Relaxed point defects in Sr3P2H4 (R-3m)

Each is one defect in a periodic cell, named by the atoms that it adds and removes. Nearby atoms may have rearranged, and its site needn't be the most stable one. Unless it was free, the lattice is the bulk crystal's, which may come from another functional.

H in place of one P atom (H29P13Sr21, charge +2), loosely relaxed in r2SCAN+rVV10:
63
Lattice="-9.0851 -7.8679 0 2.2713 -11.8019 0 -2.2713 -6.5566 9.9307" pbc="T T T"
Sr -4.531 -7.872 0.009
Sr -0.001 -7.864 0.009
Sr -2.275 -3.94 0.009
P -6.739 -16.985 1.644
P -0.081 -13.09 1.648
P -6.79 -9.278 1.64
H -4.607 -13.056 1.749
P -2.297 -9.237 1.681
P -4.572 -5.203 1.676
P 0.058 -5.247 1.671
H -4.538 -13.105 2.504
H -6.697 -17.056 3.081
H -2.329 -17.078 3.114
H -9.094 -13.054 3.108
H -0.031 -13.013 3.085
H -6.88 -9.267 3.076
H -2.215 -9.208 3.118
Sr -4.531 -18.463 3.282
Sr -9.16 -10.46 3.292
Sr 0.09 -10.434 3.282
Sr -2.271 -6.563 3.314
Sr -6.909 -14.474 3.455
Sr -2.165 -14.486 3.455
Sr -4.547 -10.391 3.454
H -6.803 -19.676 4.1
H -4.531 -15.262 4.093
H -6.461 -12.016 4.109
H -2.697 -12.05 4.099
H -4.578 -7.889 4.139
H 0.037 -7.895 4.142
H -2.259 -3.903 4.141
H -4.585 -18.251 5.739
H -0.074 -10.579 5.736
H -8.984 -10.506 5.751
H -2.274 -6.558 5.766
H -6.885 -14.522 5.879
H -2.155 -14.451 5.876
H -4.578 -10.383 5.877
Sr -6.816 -19.669 6.604
Sr -9.106 -15.754 6.621
Sr -4.565 -15.693 6.599
Sr 0.031 -15.746 6.619
Sr -6.769 -11.792 6.611
Sr -2.296 -11.847 6.599
Sr -4.549 -7.838 6.618
H -2.264 -17 6.833
H -9.042 -13.142 6.834
H -2.317 -9.203 6.827
H -4.6 -20.948 6.922
H -6.802 -17.112 6.924
H -4.546 -13.115 6.867
H 0.056 -13.088 6.92
P -2.241 -17.015 8.268
P -9.07 -13.152 8.27
P -4.541 -13.113 8.305
P -2.316 -9.168 8.262
P -9.068 -20.992 8.355
P -4.541 -20.954 8.358
P -6.835 -17.06 8.359
Sr -6.787 -22.427 9.814
Sr -9.223 -18.312 9.805
Sr -4.432 -18.267 9.816
Sr -2.269 -6.558 9.911

One H vacancy (H71P36Sr54, charge +1), relaxed in r2SCAN+rVV10:
161
Lattice="-4.5426 -10.4906 9.9307 -11.3564 -1.3113 -9.9307 11.3564 -11.8019 0" pbc="T T T"
Sr -0.001 -13.103 -9.906
P -4.618 -10.451 -8.349
P -6.835 -6.543 -8.29
P -9.135 -2.587 -8.189
H -4.688 -10.423 -6.915
H -6.846 -6.543 -6.854
H -2.201 -14.379 -6.748
Sr -2.47 -11.687 -6.679
Sr 2.471 -11.682 -6.682
H 0.001 -10.573 -6.748
Sr -11.355 -4.151 -6.675
H -9.157 -2.574 -6.747
Sr -9.075 -7.894 -6.597
Sr -4.573 -7.841 -6.601
Sr -6.816 -3.925 -6.615
H -2.201 -17.111 -5.777
H -4.57 -13.023 -5.778
H -6.816 -9.181 -5.79
H -2.373 -9.213 -5.786
H -9.149 -5.309 -5.784
H -4.563 -5.23 -5.794
H -6.785 -1.208 -5.787
H 0.014 -15.423 -4.303
H -1.998 -11.971 -4.306
H 1.999 -11.96 -4.306
H -0.006 -7.911 -4.153
H -6.835 -3.899 -4.155
H -4.508 -15.725 -4.142
H -6.831 -11.81 -4.124
H -9.065 -7.872 -4.127
H -4.532 -7.838 -4.137
H -2.269 -3.915 -4.138
Sr -2.318 -17.049 -3.306
Sr -9.086 -13.107 -3.311
Sr -4.557 -13.149 -3.308
Sr 4.565 -13.149 -3.317
Sr -11.352 -9.17 -3.314
Sr -6.805 -9.183 -3.326
Sr 2.246 -9.15 -3.322
Sr -2.25 -9.143 -3.32
Sr -9.045 -5.237 -3.319
Sr -4.523 -5.238 -3.327
Sr -0.004 -5.213 -3.32
Sr 0.002 -13.125 -3.193
H -4.568 -18.386 -3.05
H -6.829 -14.439 -3.067
H -9.079 -10.489 -3.069
H -4.518 -10.502 -3.121
H -0.007 -10.525 -3.058
H 4.517 -10.511 -3.119
H -6.78 -6.552 -3.093
H -11.362 -6.521 -3.119
H -2.265 -6.535 -3.08
H 2.264 -6.531 -3.093
H -4.503 -2.614 -3.062
H -2.255 -14.427 -3.04
H 2.266 -14.409 -3.041
P 0 -18.318 -1.68
P -4.505 -10.505 -1.682
P 4.507 -10.511 -1.68
P -6.785 -6.543 -1.657
P 2.245 -6.539 -1.656
P -4.552 -18.355 -1.615
P -6.813 -14.431 -1.631
P -2.279 -14.435 -1.605
P 2.284 -14.434 -1.606
P -13.627 -10.483 -1.609
P -9.083 -10.478 -1.632
P 0.001 -10.499 -1.623
P -2.256 -6.542 -1.643
P -4.537 -2.622 -1.627
P -0.002 -2.605 -1.614
Sr -6.818 -19.667 0.009
Sr -2.267 -19.656 -0.003
Sr -9.086 -15.74 0.01
Sr -4.553 -15.739 0.026
Sr 0.002 -15.742 0.032
Sr 4.561 -15.739 0.017
Sr -11.349 -11.8 0.002
Sr -6.806 -11.795 -0.007
Sr -2.275 -11.806 0.027
Sr 2.276 -11.808 0.028
Sr 6.802 -11.802 -0.004
Sr -4.526 -7.868 -0.011
Sr -0.005 -7.896 -0.011
Sr 4.495 -7.855 -0.03
Sr -9.05 -7.833 -0.033
Sr -2.271 -3.925 0.004
Sr 2.27 -3.922 -0.001
P 0.072 -20.934 1.577
P 2.29 -17.035 1.646
P -9.09 -13.107 1.645
P -4.549 -13.117 1.647
P -6.799 -9.166 1.621
P -2.274 -9.187 1.64
P 2.259 -9.187 1.642
P -0.001 -5.313 1.589
P -4.522 -5.24 1.648
P -4.541 -21.031 1.741
P -6.82 -17.06 1.662
P -2.276 -17.057 1.655
P 0.001 -13.118 1.659
P 4.561 -13.114 1.654
P 9.132 -13.079 1.741
H 0.135 -20.889 3.011
H 0 -5.385 3.023
H -6.821 -17.054 3.098
H -2.272 -17.062 3.091
H 2.303 -17.043 3.082
H 6.829 -17.046 3.084
H -9.086 -13.104 3.081
H -4.55 -13.109 3.082
H 0 -13.119 3.095
H 4.564 -13.113 3.09
H -6.785 -9.16 3.057
H -2.279 -9.194 3.076
H 2.252 -9.185 3.078
Sr -4.545 -18.361 3.323
Sr 4.557 -18.357 3.332
Sr 0.025 -18.324 3.337
Sr -6.818 -14.421 3.326
Sr -2.276 -14.423 3.335
Sr 2.279 -14.42 3.337
Sr 6.823 -14.426 3.328
Sr -9.043 -10.479 3.324
Sr -4.545 -10.491 3.331
Sr -0.011 -10.495 3.335
Sr 4.505 -10.494 3.339
Sr -2.282 -6.588 3.337
H -2.172 -19.694 4.147
H 2.279 -19.668 4.143
H -4.544 -15.751 4.145
H 0.004 -15.738 4.142
H -6.807 -11.787 4.137
H -2.279 -11.795 4.148
H 2.274 -11.802 4.147
H -4.542 -7.869 4.145
H 4.566 -15.727 4.153
H -0.005 -7.862 4.151
H 2.299 -22.302 5.801
H 4.547 -18.36 5.804
H 0.003 -18.34 5.806
H -2.277 -14.405 5.802
H 2.269 -14.427 5.806
H -4.547 -10.479 5.807
H -0.008 -10.489 5.809
H -2.302 -6.565 5.812
Sr 2.263 -19.672 6.611
Sr 6.81 -19.677 6.615
Sr 0.004 -15.728 6.611
Sr 4.528 -15.745 6.619
Sr -6.806 -11.784 6.609
Sr -2.271 -11.79 6.614
H 4.537 -20.973 6.888
H 2.265 -17.048 6.868
H -4.54 -13.087 6.882
H -0.015 -13.099 6.878
H -2.271 -9.17 6.887
P 4.536 -20.977 8.322
P 2.265 -17.056 8.304
P 0.002 -13.111 8.313

One H vacancy (H71P36Sr54, charge -1), relaxed in r2SCAN+rVV10:
161
Lattice="-4.5426 -10.4906 9.9307 -11.3564 -1.3113 -9.9307 11.3564 -11.8019 0" pbc="T T T"
P -4.538 -10.492 -8.29
P -6.814 -6.561 -8.291
P -9.086 -2.625 -8.292
H -2.278 -14.433 -6.861
H -4.551 -10.496 -6.855
H -0.001 -10.484 -6.861
H -6.82 -6.567 -6.856
H -9.089 -2.623 -6.857
Sr -2.273 -11.804 -6.613
Sr 2.274 -11.799 -6.612
Sr -9.094 -7.885 -6.608
Sr -4.539 -7.87 -6.612
Sr -11.361 -3.943 -6.613
Sr -6.81 -3.939 -6.61
H -2.271 -17.051 -5.8
H -4.539 -13.126 -5.798
H 0 -13.114 -5.807
H -6.814 -9.17 -5.783
H -2.271 -9.176 -5.799
H -4.534 -5.259 -5.794
H -9.081 -5.245 -5.799
H -6.811 -1.319 -5.795
H -0.001 -15.757 -4.161
H -2.283 -11.789 -4.159
H 2.29 -11.797 -4.158
H -4.569 -15.744 -4.142
H -6.784 -11.778 -4.12
H -9.077 -7.875 -4.128
H -4.541 -7.87 -4.14
H 0.01 -7.844 -4.144
H -6.786 -3.951 -4.15
H -2.272 -3.924 -4.134
Sr -2.264 -17.056 -3.33
Sr -9.085 -13.108 -3.31
Sr -4.542 -13.098 -3.33
Sr 0.001 -13.117 -3.334
Sr 4.543 -13.108 -3.326
Sr -11.355 -9.167 -3.318
Sr -6.794 -9.189 -3.312
Sr -2.277 -9.183 -3.326
Sr 2.285 -9.188 -3.329
Sr -9.09 -5.257 -3.328
Sr 0.004 -5.25 -3.327
Sr -4.545 -5.244 -3.32
H -4.545 -18.358 -3.077
H -2.316 -14.45 -3.143
H 2.314 -14.455 -3.141
H -6.814 -14.418 -3.073
H -9.081 -10.485 -3.066
H -4.534 -10.492 -3.056
H 4.537 -10.498 -3.055
H 0.003 -10.442 -3.141
H -11.357 -6.557 -3.064
H -6.814 -6.564 -3.072
H -2.267 -6.559 -3.078
H 2.278 -6.562 -3.072
H -4.545 -2.621 -3.074
P -2.282 -14.432 -1.708
P 2.282 -14.436 -1.705
P 0.003 -10.481 -1.706
P -4.545 -18.36 -1.642
P 0.002 -18.338 -1.627
P -6.814 -14.423 -1.637
P -13.627 -10.487 -1.634
P -9.083 -10.484 -1.63
P -4.518 -10.502 -1.62
P 4.522 -10.509 -1.62
P -6.809 -6.562 -1.637
P -2.269 -6.556 -1.642
P 2.273 -6.56 -1.637
P -4.542 -2.622 -1.639
P -0.003 -2.624 -1.634
Sr -6.812 -19.669 0.002
Sr -2.265 -19.654 0.001
Sr -9.079 -15.74 0.009
Sr -4.523 -15.726 -0.005
Sr 4.525 -15.73 -0.004
Sr -0.001 -15.632 0.012
Sr -2.18 -11.855 0.011
Sr 2.18 -11.859 0.014
Sr -11.354 -11.797 0.011
Sr -6.799 -11.799 0.008
Sr 6.798 -11.807 0.008
Sr 11.354 -11.802 0.001
Sr -9.088 -7.854 0.009
Sr -4.535 -7.878 0.003
Sr -0.002 -7.892 -0.001
Sr 4.536 -7.885 0.01
Sr -2.278 -3.941 -0.001
Sr 2.267 -3.942 0.009
P -4.539 -20.981 1.634
P -0.001 -20.982 1.64
P -6.808 -17.048 1.63
P -2.265 -17.045 1.638
P 2.261 -17.044 1.639
P -9.082 -13.116 1.639
P -4.535 -13.108 1.637
P 4.534 -13.114 1.64
P 9.085 -13.117 1.634
P -6.815 -9.177 1.639
P -2.274 -9.188 1.639
P 2.271 -9.191 1.64
P -0.004 -5.251 1.632
P -4.547 -5.249 1.629
P -0.002 -13.114 1.674
H 0.001 -20.971 3.076
H 6.817 -17.053 3.064
H -6.81 -17.049 3.064
H -2.286 -16.991 3.071
H 2.283 -16.99 3.073
H -4.499 -13.152 3.071
H 4.5 -13.156 3.074
H -9.076 -13.118 3.074
H -6.803 -9.177 3.075
H -2.215 -9.195 3.073
H 2.214 -9.199 3.074
H -0.002 -5.253 3.067
Sr -4.534 -18.345 3.322
Sr 0 -18.343 3.331
Sr 4.533 -18.35 3.322
Sr -6.796 -14.426 3.32
Sr -2.152 -14.355 3.309
Sr 2.148 -14.357 3.311
Sr 6.797 -14.432 3.322
Sr -0.002 -10.631 3.311
Sr -9.082 -10.489 3.319
Sr -4.532 -10.498 3.332
Sr 4.53 -10.501 3.331
Sr -2.27 -6.57 3.322
H -2.282 -19.67 4.132
H 2.276 -19.678 4.148
H 4.569 -15.766 4.144
H -4.578 -15.749 4.141
H -6.823 -11.811 4.143
H -4.535 -7.86 4.141
H -0.007 -15.836 4.181
H -2.355 -11.751 4.18
H 2.357 -11.759 4.182
H 0.002 -7.824 4.157
H 2.27 -22.289 5.796
H 0.003 -18.398 5.809
H 4.53 -18.37 5.804
H -2.241 -14.404 5.807
H 2.237 -14.408 5.809
H -4.579 -10.471 5.811
H 0.001 -10.526 5.812
H -2.28 -6.563 5.801
Sr 2.251 -19.681 6.617
Sr 6.806 -19.672 6.608
Sr 0.003 -15.736 6.62
Sr 4.543 -15.732 6.602
Sr -6.817 -11.797 6.609
Sr -2.271 -11.803 6.62
H 4.532 -20.977 6.867
H 2.268 -17.056 6.861
H -4.543 -13.111 6.861
H 0.001 -13.113 6.886
H -2.27 -9.178 6.862
P 4.534 -20.982 8.302
P 2.27 -17.052 8.297
P 0 -13.112 8.319
